Relaxed crystal structures

Cs5Au6 (P4/mmm), relaxed in r2SCAN:
{"group": "P4/mmm", "cell": {"a": 4.041, "c": 23.937}, "sites": [["Cs", "1a", 0, 0, 0], ["Cs", "2g", 0, 0, 0.1875], ["Cs", "2g", 0, 0, 0.3749], ["Au", "2e", 0, 0.5, 0.5], ["Au", "2h", 0.5, 0.5, 0.0942], ["Au", "2h", 0.5, 0.5, 0.2821]]}

Cs15Au16 (Pmm2), relaxed in r2SCAN:
{"group": "Pmm2", "cell": {"a": 10.16, "b": 10.041, "c": 12.505}, "sites": [["Cs", "1b", 0, 0.5, 0.138], ["Cs", "1c", 0.5, 0, 0.1463], ["Cs", "1d", 0.5, 0.5, 0.1447], ["Cs", "2g", 0, 0.2377, 0.8657], ["Cs", "2h", 0.5, 0.2501, 0.8506], ["Cs", "2e", 0.2545, 0, 0.6459], ["Cs", "2f", 0.25, 0.5, 0.64], ["Cs", "4i", 0.2396, 0.2398, 0.3483], ["Au", "1a", 0, 0, 0.4593], ["Au", "1b", 0, 0.5, 0.4404], ["Au", "1c", 0.5, 0, 0.4414], ["Au", "1d", 0.5, 0.5, 0.4387], ["Au", "2g", 0, 0.2537, 0.5613], ["Au", "2h", 0.5, 0.2507, 0.5474], ["Au", "2e", 0.2551, 0, 0.9534], ["Au", "2f", 0.2515, 0.5, 0.9427], ["Au", "4i", 0.2601, 0.2528, 0.0486]]}

CsAu (P63/mmc), relaxed in r2SCAN:
{"group": "P6_3/mmc", "cell": {"a": 5.886, "c": 5.389}, "sites": [["Cs", "2c", "1/3", "2/3", 0.25], ["Au", "2a", 0, 0, 0]]}

Cs35Au36 (Pmm2), relaxed in r2SCAN:
{"group": "Pmm2", "cell": {"a": 15.196, "b": 14.982, "c": 12.639}, "sites": [["Cs", "2e", 0.3359, 0, 0.144], ["Cs", "2g", 0, 0.328, 0.14], ["Cs", "4i", 0.3336, 0.3346, 0.1417], ["Cs", "2g", 0, 0.1575, 0.8718], ["Cs", "1b", 0, 0.5, 0.8551], ["Cs", "4i", 0.3346, 0.167, 0.8554], ["Cs", "2f", 0.3324, 0.5, 0.8558], ["Cs", "2e", 0.1702, 0, 0.6496], ["Cs", "1c", 0.5, 0, 0.6398], ["Cs", "4i", 0.1661, 0.333, 0.6418], ["Cs", "2h", 0.5, 0.333, 0.639], ["Cs", "4i", 0.1599, 0.1584, 0.3519], ["Cs", "2f", 0.1653, 0.5, 0.3557], ["Cs", "2h", 0.5, 0.1674, 0.356], ["Cs", "1d", 0.5, 0.5, 0.356], ["Au", "1a", 0, 0, 0.4646], ["Au", "2e", 0.3332, 0, 0.4411], ["Au", "2g", 0, 0.3315, 0.4409], ["Au", "4i", 0.3318, 0.3328, 0.4392], ["Au", "2g", 0, 0.1692, 0.5658], ["Au", "1b", 0, 0.5, 0.5558], ["Au", "4i", 0.332, 0.1668, 0.5548], ["Au", "2f", 0.3334, 0.5, 0.5557], ["Au", "2e", 0.1723, 0, 0.9502], ["Au", "1c", 0.5, 0, 0.9398], ["Au", "4i", 0.167, 0.3339, 0.9408], ["Au", "2h", 0.5, 0.3338, 0.9393], ["Au", "4i", 0.1752, 0.1684, 0.0555], ["Au", "2f", 0.165, 0.5, 0.0567], ["Au", "2h", 0.5, 0.1673, 0.0567], ["Au", "1d", 0.5, 0.5, 0.0558]]}

Cs35Au36 (Pmm2), relaxed in r2SCAN:
{"group": "Pmm2", "cell": {"a": 4.991, "b": 5.067, "c": 111.854}, "sites": [["Cs", "1a", 0, 0, 0], ["Au", "1d", 0.5, 0.5, 0.0122], ["Au", "1b", 0, 0.5, 0.0231], ["Cs", "1c", 0.5, 0, 0.0338], ["Cs", "1b", 0, 0.5, 0.0576], ["Au", "1c", 0.5, 0, 0.0671], ["Au", "1a", 0, 0, 0.0806], ["Cs", "1d", 0.5, 0.5, 0.0899], ["Cs", "1a", 0, 0, 0.1146], ["Au", "1d", 0.5, 0.5, 0.1237], ["Au", "1b", 0, 0.5, 0.1375], ["Cs", "1c", 0.5, 0, 0.1466], ["Cs", "1b", 0, 0.5, 0.1714], ["Au", "1c", 0.5, 0, 0.1804], ["Au", "1a", 0, 0, 0.1943], ["Cs", "1d", 0.5, 0.5, 0.2034], ["Cs", "1a", 0, 0, 0.2281], ["Au", "1d", 0.5, 0.5, 0.2372], ["Au", "1b", 0, 0.5, 0.251], ["Cs", "1c", 0.5, 0, 0.2602], ["Cs", "1b", 0, 0.5, 0.2849], ["Au", "1c", 0.5, 0, 0.294], ["Au", "1a", 0, 0, 0.3078], ["Cs", "1d", 0.5, 0.5, 0.317], ["Cs", "1a", 0, 0, 0.3417], ["Au", "1d", 0.5, 0.5, 0.3508], ["Au", "1b", 0, 0.5, 0.3646], ["Cs", "1c", 0.5, 0, 0.3737], ["Cs", "1b", 0, 0.5, 0.3985], ["Au", "1c", 0.5, 0, 0.4075], ["Au", "1a", 0, 0, 0.4215], ["Cs", "1d", 0.5, 0.5, 0.4305], ["Cs", "1a", 0, 0, 0.4556], ["Au", "1d", 0.5, 0.5, 0.4645], ["Au", "1c", 0.5, 0, 0.4787], ["Cs", "1b", 0, 0.5, 0.4877], ["Cs", "1c", 0.5, 0, 0.5127], ["Au", "1b", 0, 0.5, 0.5218], ["Au", "1d", 0.5, 0.5, 0.5357], ["Cs", "1a", 0, 0, 0.5447], ["Cs", "1d", 0.5, 0.5, 0.5695], ["Au", "1a", 0, 0, 0.5786], ["Au", "1c", 0.5, 0, 0.5924], ["Cs", "1b", 0, 0.5, 0.6015], ["Cs", "1c", 0.5, 0, 0.6263], ["Au", "1b", 0, 0.5, 0.6354], ["Au", "1d", 0.5, 0.5, 0.6492], ["Cs", "1a", 0, 0, 0.6583], ["Cs", "1d", 0.5, 0.5, 0.683], ["Au", "1a", 0, 0, 0.6922], ["Au", "1c", 0.5, 0, 0.706], ["Cs", "1b", 0, 0.5, 0.7151], ["Cs", "1c", 0.5, 0, 0.7398], ["Au", "1b", 0, 0.5, 0.749], ["Au", "1d", 0.5, 0.5, 0.7628], ["Cs", "1a", 0, 0, 0.7719], ["Cs", "1d", 0.5, 0.5, 0.7966], ["Au", "1a", 0, 0, 0.8057], ["Au", "1c", 0.5, 0, 0.8196], ["Cs", "1b", 0, 0.5, 0.8286], ["Cs", "1c", 0.5, 0, 0.8534], ["Au", "1b", 0, 0.5, 0.8625], ["Au", "1d", 0.5, 0.5, 0.8763], ["Cs", "1a", 0, 0, 0.8854], ["Cs", "1d", 0.5, 0.5, 0.9101], ["Au", "1a", 0, 0, 0.9194], ["Au", "1c", 0.5, 0, 0.9329], ["Cs", "1b", 0, 0.5, 0.9424], ["Cs", "1c", 0.5, 0, 0.9662], ["Au", "1b", 0, 0.5, 0.9769], ["Au", "1d", 0.5, 0.5, 0.9878]]}

Cs35Au36 (P-6m2), relaxed in r2SCAN:
{"group": "P-6m2", "cell": {"a": 17.654, "c": 10.765}, "sites": [["Cs", "1b", 0, 0, 0.5], ["Cs", "1c", "1/3", "2/3", 0], ["Cs", "1d", "1/3", "2/3", 0.5], ["Cs", "1e", "2/3", "1/3", 0], ["Cs", "1f", "2/3", "1/3", 0.5], ["Cs", "6l", 0.3364, 0.0007, 0], ["Cs", "6m", 0.3291, -0.002, 0.5], ["Cs", "6n", 0.1048, 0.8952, 0.227], ["Cs", "6n", 0.4441, 0.5559, 0.2523], ["Cs", "6n", 0.7765, 0.2235, 0.2524], ["Au", "6n", 0.221, 0.779, 0.125], ["Au", "6n", 0.2212, 0.7788, 0.3748], ["Au", "6n", 0.5557, 0.4443, 0.1252], ["Au", "6n", 0.5548, 0.4452, 0.3753], ["Au", "6n", 0.8839, 0.1161, 0.1245], ["Au", "6n", 0.8882, 0.1118, 0.3746]]}
